Relaxed structures from a DFT study of F on O's site in HfO2 (P21/c)

They can include metastable forms and reference structures, such as a clean host or a free molecule. Learned potentials proposed many of the starting structures, and made any amorphous part.

A periodic cell (FHf48O95, charge +1), relaxed in r2SCAN:
144
Lattice="-4.2421 10.3633 -5.2226 4.2421 10.3633 5.2226 11.0983 -5.1817 -5.2226" pbc="T T T"
Hf 7.719 7.604 -8.991
O 6.281 6.429 -7.916
O 6.644 3.899 -7.713
O 6.696 9.085 -7.725
O 8.472 1.743 -7.007
O 3.389 6.896 -7.026
F 8.528 6.905 -6.974
Hf 5.064 2.781 -6.752
Hf -0.01 8 -6.743
Hf 5.096 7.988 -6.743
Hf 7.304 0.215 -6.31
Hf 7.234 5.298 -6.257
Hf 2.196 5.395 -6.314
Hf 2.197 10.576 -6.31
Hf 7.319 10.573 -6.311
O 9.03 4.361 -6.068
O 9.038 -0.851 -6.043
O 3.925 4.313 -6.028
O -1.192 9.515 -6.027
O 3.928 9.498 -6.042
O 9.034 9.451 -6.027
O 10.846 -3.832 -5.335
O 5.736 1.344 -5.326
O 10.85 1.338 -5.337
O 0.629 6.521 -5.336
O 5.725 6.508 -5.329
O 10.849 6.541 -5.339
O 0.626 11.696 -5.329
O 5.744 11.694 -5.34
O 10.854 11.7 -5.331
O 6.237 3.855 -5.108
O 1.118 9.034 -5.111
O 6.235 9.02 -5.113
O 8.041 0.854 -4.399
O 2.925 6.041 -4.403
O 8.054 6.067 -4.447
O -2.195 11.237 -4.366
O 2.939 11.221 -4.411
O 8.054 11.22 -4.418
Hf 9.762 -0.206 -4.138
Hf 4.631 4.968 -4.116
Hf 9.772 4.974 -4.137
Hf 4.663 10.141 -4.135
Hf 9.77 10.142 -4.129
Hf -0.461 10.155 -4.13
Hf 9.773 15.322 -4.13
Hf 6.872 2.366 -3.682
Hf 11.985 2.375 -3.698
Hf 1.758 7.565 -3.702
Hf 6.872 7.556 -3.691
Hf 11.992 7.553 -3.691
Hf 1.777 12.73 -3.71
Hf 6.866 12.732 -3.709
Hf 11.986 12.734 -3.694
O 8.624 -1.745 -3.429
O 3.479 3.45 -3.414
O 8.595 3.462 -3.435
O -1.631 8.634 -3.427
O 3.488 8.633 -3.427
O 8.595 8.637 -3.414
O -1.633 13.801 -3.381
O 3.49 13.813 -3.428
O 8.593 13.811 -3.43
O 10.416 1.245 -2.722
O 5.299 1.251 -2.714
O 5.299 6.435 -2.717
O 10.414 6.431 -2.725
O 0.184 6.45 -2.724
O 0.177 11.639 -2.716
O 5.296 11.615 -2.725
O 10.41 11.606 -2.719
O 5.308 16.803 -2.721
O 5.808 -1.258 -2.5
O 0.68 3.936 -2.503
O 5.791 3.922 -2.497
O 10.911 3.921 -2.499
O 0.679 9.119 -2.502
O 5.796 9.103 -2.498
O 10.911 9.102 -2.502
O 0.705 14.308 -2.492
O 5.799 14.287 -2.501
O 2.488 1.731 -1.783
O 7.615 1.728 -1.799
O 12.732 1.715 -1.801
O 2.498 6.914 -1.799
O 7.616 6.898 -1.802
O 12.723 6.911 -1.799
O 2.489 12.101 -1.794
O 7.602 12.078 -1.808
O 2.505 17.296 -1.793
Hf -0.899 2.813 -1.541
Hf 4.218 2.803 -1.515
Hf 9.339 2.81 -1.523
Hf -0.895 7.993 -1.529
Hf 4.223 7.988 -1.521
Hf 9.335 7.988 -1.52
Hf -0.766 13.234 -1.506
Hf 4.225 13.171 -1.523
Hf 1.322 0.213 -1.081
Hf 1.326 5.412 -1.097
Hf 6.437 5.394 -1.082
Hf 11.554 5.394 -1.085
Hf 1.33 10.578 -1.086
Hf 6.43 10.572 -1.083
Hf 1.354 15.796 -1.08
O 3.039 4.312 -0.8
O 8.162 4.315 -0.811
O 13.283 4.32 -0.807
O 3.048 9.503 -0.815
O 8.161 9.497 -0.808
O 3.063 14.696 -0.818
O 4.86 6.512 -0.108
O 9.989 6.515 -0.109
O 4.861 11.696 -0.11
O 5.353 3.844 0.12
O 10.474 3.845 0.109
O 0.246 3.85 0.097
O 0.229 9.035 0.109
O 5.357 9.026 0.115
O 10.477 9.03 0.112
O 0.273 14.225 0.107
O 5.365 14.206 0.111
O 0.247 19.397 0.124
O 2.056 6.039 0.814
O 7.177 6.046 0.817
O 12.305 6.045 0.817
O 2.053 11.215 0.819
O 7.176 11.229 0.814
O 2.07 16.413 0.821
Hf 3.778 4.969 1.086
Hf 8.902 4.967 1.089
Hf 3.784 10.146 1.092
Hf 8.899 10.145 1.089
Hf 3.798 15.332 1.086
Hf 6.004 7.559 1.523
Hf 11.121 7.554 1.522
Hf 5.998 12.733 1.526
O 2.611 8.63 1.799
O 7.729 8.641 1.804
O 2.617 13.815 1.788
O 4.436 6.44 2.501
O 4.426 11.62 2.502
O 4.922 9.112 2.73
Hf 3.352 7.987 3.7

A periodic cell (FHf48O95, charge -1), relaxed in r2SCAN:
144
Lattice="-4.2421 10.3633 -5.2226 4.2421 10.3633 5.2226 11.0983 -5.1817 -5.2226" pbc="T T T"
Hf 7.724 7.601 -8.984
O 6.273 6.425 -7.921
O 6.65 3.907 -7.716
O 6.699 9.088 -7.728
O 8.47 1.742 -7.004
O 3.39 6.895 -7.024
F 8.508 6.934 -6.966
Hf 5.072 2.786 -6.755
Hf -0.041 7.985 -6.742
Hf 5.102 7.991 -6.744
Hf 7.301 0.215 -6.31
Hf 7.252 5.315 -6.268
Hf 2.19 5.397 -6.309
Hf 2.196 10.572 -6.313
Hf 7.317 10.567 -6.287
O 9.041 4.368 -6.08
O 3.925 9.491 -6.056
O 9.034 -0.852 -6.039
O 3.928 4.317 -6.029
O -1.195 9.517 -6.029
O 8.932 9.415 -5.942
O 10.843 -3.834 -5.337
O 5.74 1.348 -5.325
O 10.852 1.33 -5.337
O 0.623 6.518 -5.335
O 5.726 6.506 -5.334
O 10.86 6.552 -5.331
O 0.616 11.69 -5.343
O 5.727 11.701 -5.333
O 10.798 11.715 -5.308
O 6.246 3.856 -5.12
O 1.114 9.028 -5.107
O 6.206 9.012 -5.098
O 8.042 0.849 -4.398
O 2.929 6.046 -4.405
O 8.05 6.061 -4.44
O -2.2 11.222 -4.363
O 2.949 11.193 -4.437
O 8.026 11.222 -4.382
Hf 9.768 -0.209 -4.134
Hf 4.641 4.969 -4.126
Hf 9.788 4.991 -4.149
Hf 4.657 10.139 -4.133
Hf 9.754 10.139 -4.134
Hf -0.456 10.155 -4.121
Hf 9.776 15.321 -4.132
Hf 6.88 2.371 -3.686
Hf 11.989 2.368 -3.695
Hf 11.969 7.549 -3.708
Hf 1.751 7.56 -3.698
Hf 6.873 7.556 -3.686
Hf 1.764 12.715 -3.725
Hf 6.853 12.735 -3.7
Hf 11.986 12.722 -3.706
O 3.558 13.755 -3.468
O 8.622 -1.746 -3.431
O 3.475 3.462 -3.412
O 8.605 3.46 -3.45
O -1.626 8.625 -3.429
O 3.486 8.625 -3.422
O 8.582 8.639 -3.383
O -1.623 13.77 -3.404
O 8.596 13.811 -3.429
O 5.302 1.255 -2.719
O 10.41 1.253 -2.73
O 0.18 6.446 -2.726
O 5.298 6.43 -2.721
O 10.394 6.438 -2.714
O 0.182 11.613 -2.715
O 5.311 11.596 -2.719
O 10.407 11.609 -2.708
O 5.309 16.797 -2.719
O 0.948 14.256 -2.599
O 5.804 -1.265 -2.496
O 0.675 3.937 -2.503
O 5.796 3.923 -2.518
O 10.912 3.931 -2.5
O 0.681 9.106 -2.495
O 5.795 9.096 -2.484
O 10.898 9.104 -2.488
O 5.82 14.291 -2.495
O 2.487 1.733 -1.786
O 7.616 1.733 -1.804
O 12.726 1.719 -1.791
O 2.501 6.905 -1.798
O 7.609 6.905 -1.793
O 12.718 6.91 -1.8
O 2.518 12.062 -1.816
O 7.603 12.091 -1.791
O 2.493 17.288 -1.802
Hf -0.737 13.357 -1.573
Hf -0.903 2.815 -1.546
Hf 4.215 2.819 -1.509
Hf 9.345 2.81 -1.529
Hf -0.889 7.986 -1.531
Hf 4.223 7.989 -1.511
Hf 9.329 7.99 -1.509
Hf 4.21 13.179 -1.532
Hf 1.323 0.218 -1.084
Hf 1.343 5.4 -1.085
Hf 6.431 5.386 -1.083
Hf 11.554 5.398 -1.085
Hf 1.315 10.599 -1.089
Hf 6.427 10.577 -1.079
Hf 1.25 15.749 -1.119
O 3.029 4.296 -0.78
O 8.176 4.325 -0.831
O 13.281 4.328 -0.804
O 3.043 9.49 -0.806
O 8.161 9.506 -0.798
O 3.04 14.666 -0.813
O 4.878 6.519 -0.11
O 9.996 6.519 -0.101
O 4.868 11.704 -0.11
O 0.245 3.847 0.097
O 5.371 3.847 0.073
O 10.483 3.848 0.106
O 0.23 9.025 0.108
O 5.358 9.039 0.119
O 10.476 9.034 0.122
O 0.287 14.241 0.149
O 5.368 14.215 0.112
O 0.248 19.397 0.121
O 2.062 6.042 0.827
O 7.196 6.036 0.807
O 12.306 6.047 0.822
O 2.073 11.236 0.808
O 7.178 11.237 0.821
O 2.048 16.414 0.81
Hf 8.902 4.952 1.089
Hf 3.782 10.15 1.09
Hf 8.9 10.151 1.098
Hf 3.762 15.33 1.063
Hf 3.806 4.97 1.166
Hf 6.016 7.55 1.516
Hf 11.117 7.554 1.531
Hf 5.991 12.744 1.525
O 2.597 8.648 1.808
O 7.736 8.646 1.804
O 2.605 13.818 1.797
O 4.449 6.53 2.482
O 4.419 11.636 2.5
O 4.92 9.138 2.729
Hf 3.353 7.986 3.7

A periodic cell (FHf48O95, charge +1), relaxed in HSEsol:
144
Lattice="-4.2175 10.3054 -5.1754 4.2175 10.3054 5.1754 11.0328 -5.1527 -5.1754" pbc="T T T"
Hf 7.673 7.562 -8.909
O 6.246 6.394 -7.837
O 6.603 3.88 -7.651
O 6.654 9.036 -7.663
O 3.361 6.87 -6.954
O 8.415 1.745 -6.935
F 8.471 6.877 -6.905
Hf 5.037 2.765 -6.692
Hf 5.067 7.941 -6.684
Hf -0.01 7.953 -6.685
Hf 7.26 0.212 -6.25
Hf 2.182 5.363 -6.254
Hf 2.183 10.515 -6.251
Hf 7.274 10.513 -6.252
Hf 7.193 5.269 -6.2
O 8.992 -0.834 -5.996
O 3.91 4.302 -5.982
O 8.985 4.348 -6.02
O 8.985 9.407 -5.979
O -1.179 9.473 -5.981
O 3.912 9.456 -5.996
O 10.783 -3.811 -5.279
O 5.704 1.336 -5.27
O 10.787 1.331 -5.28
O 0.626 6.485 -5.28
O 5.694 6.472 -5.273
O 10.786 6.505 -5.283
O 0.624 11.631 -5.273
O 5.711 11.629 -5.283
O 10.791 11.634 -5.275
O 6.196 3.83 -5.069
O 1.109 8.982 -5.073
O 6.197 8.968 -5.075
O 7.986 0.837 -4.351
O 2.9 5.996 -4.355
O 8.001 6.023 -4.4
O 2.914 11.145 -4.362
O 7.999 11.147 -4.37
O -2.19 11.163 -4.32
Hf 9.706 -0.203 -4.102
Hf 4.606 4.941 -4.081
Hf 9.716 4.947 -4.101
Hf -0.456 10.099 -4.095
Hf 4.637 10.087 -4.1
Hf 9.714 10.087 -4.094
Hf 9.717 15.239 -4.095
Hf 11.913 2.364 -3.663
Hf 1.747 7.525 -3.666
Hf 6.83 7.515 -3.655
Hf 11.92 7.513 -3.656
Hf 1.766 12.661 -3.674
Hf 6.824 12.663 -3.672
Hf 11.914 12.665 -3.659
Hf 6.83 2.354 -3.647
O 8.581 -1.747 -3.406
O 3.466 3.418 -3.391
O 8.551 3.431 -3.412
O -1.615 8.575 -3.403
O 3.475 8.572 -3.404
O 8.551 8.577 -3.391
O -1.617 13.713 -3.357
O 3.478 13.723 -3.405
O 8.55 13.723 -3.406
O 5.269 1.243 -2.682
O 10.356 1.238 -2.689
O 0.185 6.413 -2.691
O 5.27 6.398 -2.685
O 10.355 6.395 -2.692
O 5.266 11.549 -2.692
O 10.35 11.542 -2.687
O 0.178 11.572 -2.684
O 5.279 16.709 -2.689
O 5.771 -1.25 -2.485
O 0.675 3.914 -2.488
O 5.755 3.901 -2.482
O 10.844 3.9 -2.485
O 0.673 9.069 -2.488
O 5.76 9.053 -2.483
O 10.845 9.052 -2.487
O 0.699 14.228 -2.479
O 5.763 14.208 -2.487
O 2.466 1.734 -1.759
O 7.563 1.729 -1.774
O 12.651 1.717 -1.777
O 2.476 6.887 -1.774
O 7.564 6.87 -1.778
O 12.641 6.884 -1.774
O 2.465 12.047 -1.769
O 7.549 12.024 -1.783
O 2.481 17.211 -1.769
Hf -0.893 2.795 -1.529
Hf 4.195 2.785 -1.503
Hf 9.285 2.792 -1.512
Hf -0.889 7.947 -1.517
Hf 4.199 7.942 -1.51
Hf 9.281 7.941 -1.508
Hf 4.202 13.095 -1.511
Hf -0.762 13.157 -1.495
Hf 1.313 0.21 -1.07
Hf 1.317 5.38 -1.086
Hf 6.398 5.362 -1.07
Hf 11.485 5.362 -1.074
Hf 1.321 10.517 -1.075
Hf 6.392 10.512 -1.071
Hf 1.344 15.704 -1.069
O 3.028 4.299 -0.801
O 8.121 4.303 -0.812
O 13.212 4.307 -0.807
O 3.038 9.462 -0.815
O 8.12 9.456 -0.809
O 3.052 14.626 -0.819
O 4.833 6.476 -0.099
O 9.932 6.479 -0.1
O 4.834 11.631 -0.101
O 0.242 3.827 0.088
O 5.319 3.821 0.11
O 10.411 3.823 0.1
O 0.226 8.984 0.1
O 5.323 8.974 0.106
O 10.413 8.978 0.103
O 0.27 14.146 0.099
O 5.332 14.126 0.102
O 0.243 19.287 0.114
O 2.036 5.992 0.814
O 7.127 6 0.818
O 12.225 6 0.817
O 2.033 11.141 0.82
O 7.126 11.154 0.815
O 2.051 16.31 0.821
Hf 3.757 4.943 1.074
Hf 8.851 4.941 1.077
Hf 3.763 10.091 1.08
Hf 8.848 10.09 1.077
Hf 3.777 15.248 1.074
Hf 5.968 7.519 1.511
Hf 11.055 7.514 1.511
Hf 5.962 12.664 1.514
O 2.604 8.57 1.775
O 7.691 8.58 1.779
O 2.609 13.726 1.764
O 4.411 6.402 2.486
O 4.402 11.553 2.487
O 4.892 9.061 2.697
Hf 3.334 7.94 3.665

A periodic cell (FHf48O95, net moment 1 μB), relaxed in HSEsol:
144
Lattice="-4.2175 10.3054 -5.1754 4.2175 10.3054 5.1754 11.0328 -5.1527 -5.1754" pbc="T T T"
Hf 7.68 7.562 -8.903
O 6.243 6.396 -7.84
O 6.607 3.887 -7.654
O 6.653 9.04 -7.663
O 3.362 6.869 -6.954
O 8.415 1.745 -6.935
F 8.464 6.897 -6.905
Hf 5.043 2.769 -6.694
Hf -0.029 7.944 -6.683
Hf 5.069 7.943 -6.685
Hf 7.259 0.213 -6.25
Hf 2.179 5.364 -6.252
Hf 2.184 10.512 -6.254
Hf 7.206 5.281 -6.208
Hf 7.275 10.51 -6.235
O 8.99 -0.834 -5.993
O 3.911 4.305 -5.983
O 8.991 4.353 -6.026
O -1.18 9.475 -5.982
O 3.912 9.453 -6.005
O 8.912 9.381 -5.914
O 10.785 -3.809 -5.278
O 5.706 1.339 -5.269
O 10.79 1.328 -5.281
O 0.625 6.484 -5.28
O 5.697 6.471 -5.278
O 10.797 6.517 -5.278
O 0.62 11.628 -5.283
O 5.703 11.635 -5.279
O 10.759 11.641 -5.265
O 6.203 3.833 -5.078
O 1.107 8.979 -5.071
O 6.179 8.964 -5.066
O 7.988 0.837 -4.351
O 2.904 6 -4.358
O 8 6.022 -4.397
O 2.922 11.127 -4.379
O -2.189 11.16 -4.319
O 7.985 11.155 -4.349
Hf 9.71 -0.203 -4.099
Hf 4.612 4.943 -4.088
Hf 9.726 4.96 -4.108
Hf -0.451 10.1 -4.09
Hf 4.635 10.086 -4.098
Hf 9.7 10.084 -4.092
Hf 9.72 15.239 -4.096
Hf 6.836 2.359 -3.651
Hf 11.916 2.36 -3.662
Hf 1.743 7.523 -3.664
Hf 6.831 7.517 -3.652
Hf 11.91 7.513 -3.664
Hf 1.761 12.654 -3.687
Hf 6.817 12.668 -3.666
Hf 11.915 12.658 -3.666
O 8.579 -1.746 -3.407
O 3.464 3.426 -3.392
O 8.558 3.433 -3.42
O -1.613 8.574 -3.404
O 3.474 8.569 -3.401
O 8.54 8.582 -3.364
O -1.608 13.709 -3.371
O 3.519 13.689 -3.432
O 8.55 13.727 -3.403
O 5.273 1.247 -2.686
O 10.353 1.243 -2.693
O 0.183 6.411 -2.693
O 5.271 6.397 -2.688
O 10.347 6.399 -2.686
O 5.277 11.54 -2.689
O 10.35 11.545 -2.68
O 0.188 11.557 -2.689
O 5.278 16.706 -2.687
O 0.857 14.19 -2.556
O 5.767 -1.254 -2.482
O 0.672 3.915 -2.488
O 5.759 3.903 -2.498
O 10.847 3.907 -2.486
O 5.759 9.05 -2.475
O 0.675 9.061 -2.484
O 10.837 9.053 -2.476
O 5.772 14.212 -2.482
O 2.466 1.736 -1.76
O 7.564 1.734 -1.778
O 12.648 1.717 -1.774
O 2.478 6.882 -1.776
O 7.561 6.874 -1.772
O 12.641 6.884 -1.774
O 2.488 12.02 -1.786
O 7.551 12.032 -1.772
O 2.471 17.205 -1.773
Hf -0.894 2.797 -1.53
Hf 4.196 2.793 -1.505
Hf 9.289 2.793 -1.515
Hf -0.885 7.944 -1.518
Hf 4.198 7.944 -1.504
Hf 9.278 7.943 -1.499
Hf 4.193 13.1 -1.516
Hf -0.739 13.235 -1.533
Hf 1.314 0.213 -1.071
Hf 1.326 5.375 -1.08
Hf 6.396 5.358 -1.073
Hf 11.486 5.365 -1.073
Hf 1.312 10.532 -1.078
Hf 6.391 10.516 -1.068
Hf 1.281 15.674 -1.089
O 3.026 4.294 -0.792
O 8.13 4.31 -0.824
O 13.211 4.311 -0.804
O 3.032 9.454 -0.809
O 8.12 9.461 -0.8
O 3.038 14.607 -0.817
O 4.842 6.479 -0.102
O 9.936 6.482 -0.095
O 4.837 11.636 -0.1
O 0.243 3.827 0.091
O 5.329 3.821 0.077
O 10.416 3.825 0.099
O 0.226 8.981 0.1
O 5.323 8.98 0.108
O 10.413 8.981 0.11
O 5.333 14.132 0.103
O 0.281 14.158 0.13
O 0.245 19.288 0.112
O 2.042 5.997 0.818
O 7.135 5.995 0.812
O 12.227 6.003 0.82
O 2.045 11.154 0.814
O 7.127 11.158 0.821
O 2.041 16.314 0.812
Hf 3.776 4.943 1.105
Hf 8.851 4.934 1.076
Hf 3.762 10.093 1.079
Hf 8.848 10.094 1.084
Hf 3.757 15.248 1.061
Hf 5.973 7.513 1.51
Hf 11.052 7.514 1.516
Hf 5.957 12.671 1.514
O 2.596 8.582 1.781
O 7.694 8.581 1.78
O 2.603 13.729 1.771
O 4.414 6.446 2.472
O 4.4 11.561 2.487
O 4.891 9.074 2.696
Hf 3.335 7.94 3.664

A periodic cell (FHf48O95, charge -1), relaxed in HSEsol:
144
Lattice="-4.2175 10.3054 -5.1754 4.2175 10.3054 5.1754 11.0328 -5.1527 -5.1754" pbc="T T T"
Hf 7.68 7.556 -8.902
O 6.233 6.391 -7.843
O 6.608 3.888 -7.654
O 6.65 9.039 -7.665
O 3.363 6.865 -6.955
O 8.414 1.743 -6.934
F 8.449 6.903 -6.907
Hf 5.045 2.77 -6.696
Hf -0.043 7.936 -6.683
Hf 5.07 7.942 -6.686
Hf 7.256 0.213 -6.252
Hf 2.181 10.509 -6.257
Hf 7.212 5.287 -6.213
Hf 2.176 5.363 -6.249
Hf 7.275 10.506 -6.228
O 8.985 -0.835 -5.991
O 3.911 4.303 -5.981
O 8.993 4.353 -6.03
O 3.909 9.447 -6.011
O -1.182 9.473 -5.981
O 8.856 9.341 -5.872
O 10.782 -3.812 -5.282
O 5.707 1.342 -5.269
O 10.789 1.323 -5.28
O 0.624 6.482 -5.279
O 5.699 6.469 -5.28
O 10.804 6.515 -5.273
O 0.613 11.623 -5.291
O 5.698 11.634 -5.279
O 10.73 11.652 -5.252
O 6.205 3.834 -5.081
O 1.104 8.976 -5.068
O 6.164 8.96 -5.06
O 7.986 0.835 -4.351
O 2.908 6.004 -4.36
O 7.999 6.02 -4.395
O 2.927 11.114 -4.394
O -2.198 11.142 -4.317
O 7.976 11.154 -4.338
Hf 9.71 -0.205 -4.099
Hf 4.615 4.943 -4.089
Hf 9.732 4.966 -4.115
Hf -0.452 10.099 -4.085
Hf 4.631 10.082 -4.097
Hf 9.698 10.08 -4.102
Hf 9.719 15.237 -4.097
Hf 6.838 2.361 -3.651
Hf 11.917 2.356 -3.659
Hf 1.739 7.519 -3.661
Hf 11.899 7.512 -3.672
Hf 1.758 12.642 -3.696
Hf 6.813 12.666 -3.664
Hf 11.914 12.651 -3.673
Hf 6.833 7.517 -3.649
O 3.554 13.658 -3.452
O 8.576 -1.747 -3.408
O 3.46 3.435 -3.386
O 8.561 3.432 -3.425
O -1.611 8.567 -3.404
O 3.472 8.567 -3.397
O -1.608 13.673 -3.397
O 8.55 13.726 -3.403
O 8.533 8.587 -3.346
O 5.275 1.247 -2.688
O 10.349 1.245 -2.696
O 0.181 6.41 -2.693
O 5.271 6.394 -2.69
O 10.339 6.402 -2.683
O 0.189 11.547 -2.688
O 5.285 11.53 -2.688
O 10.348 11.544 -2.676
O 5.279 16.702 -2.686
O 0.975 14.169 -2.59
O 5.767 -1.258 -2.481
O 0.669 3.917 -2.487
O 5.759 3.902 -2.504
O 10.845 3.912 -2.486
O 5.758 9.045 -2.469
O 0.675 9.055 -2.48
O 10.831 9.053 -2.473
O 5.781 14.212 -2.477
O 2.465 1.733 -1.762
O 7.564 1.733 -1.78
O 12.642 1.72 -1.764
O 2.481 6.874 -1.775
O 7.559 6.874 -1.77
O 12.638 6.882 -1.776
O 2.506 11.994 -1.8
O 7.553 12.034 -1.769
O 2.472 17.199 -1.781
Hf -0.731 13.301 -1.577
Hf -0.896 2.799 -1.533
Hf 4.19 2.806 -1.494
Hf 9.29 2.793 -1.517
Hf -0.882 7.938 -1.518
Hf 4.199 7.943 -1.496
Hf 9.274 7.945 -1.495
Hf 4.184 13.104 -1.521
Hf 1.315 0.215 -1.074
Hf 1.339 5.366 -1.068
Hf 6.39 5.354 -1.068
Hf 11.485 5.367 -1.073
Hf 1.304 10.541 -1.078
Hf 6.389 10.518 -1.066
Hf 1.222 15.653 -1.119
O 3.015 4.278 -0.773
O 8.135 4.312 -0.831
O 13.209 4.315 -0.802
O 3.026 9.442 -0.8
O 8.118 9.463 -0.793
O 3.028 14.592 -0.815
O 4.855 6.487 -0.1
O 9.94 6.483 -0.092
O 4.84 11.641 -0.101
O 0.236 3.823 0.092
O 5.339 3.823 0.064
O 10.42 3.824 0.098
O 0.226 8.974 0.1
O 5.324 8.991 0.11
O 10.411 8.983 0.114
O 5.332 14.137 0.104
O 0.284 14.161 0.145
O 0.245 19.287 0.11
O 2.042 5.998 0.832
O 7.152 5.994 0.805
O 12.226 6.003 0.822
O 2.056 11.168 0.807
O 7.129 11.167 0.821
O 2.026 16.313 0.805
Hf 3.736 15.249 1.049
Hf 8.852 4.925 1.076
Hf 3.761 10.095 1.079
Hf 8.848 10.099 1.088
Hf 3.79 4.944 1.178
Hf 5.982 7.511 1.503
Hf 11.049 7.513 1.518
Hf 5.953 12.677 1.515
O 2.584 8.596 1.789
O 7.698 8.591 1.783
O 2.596 13.732 1.776
O 4.427 6.514 2.464
O 4.396 11.572 2.484
O 4.89 9.093 2.694
Hf 3.336 7.941 3.664
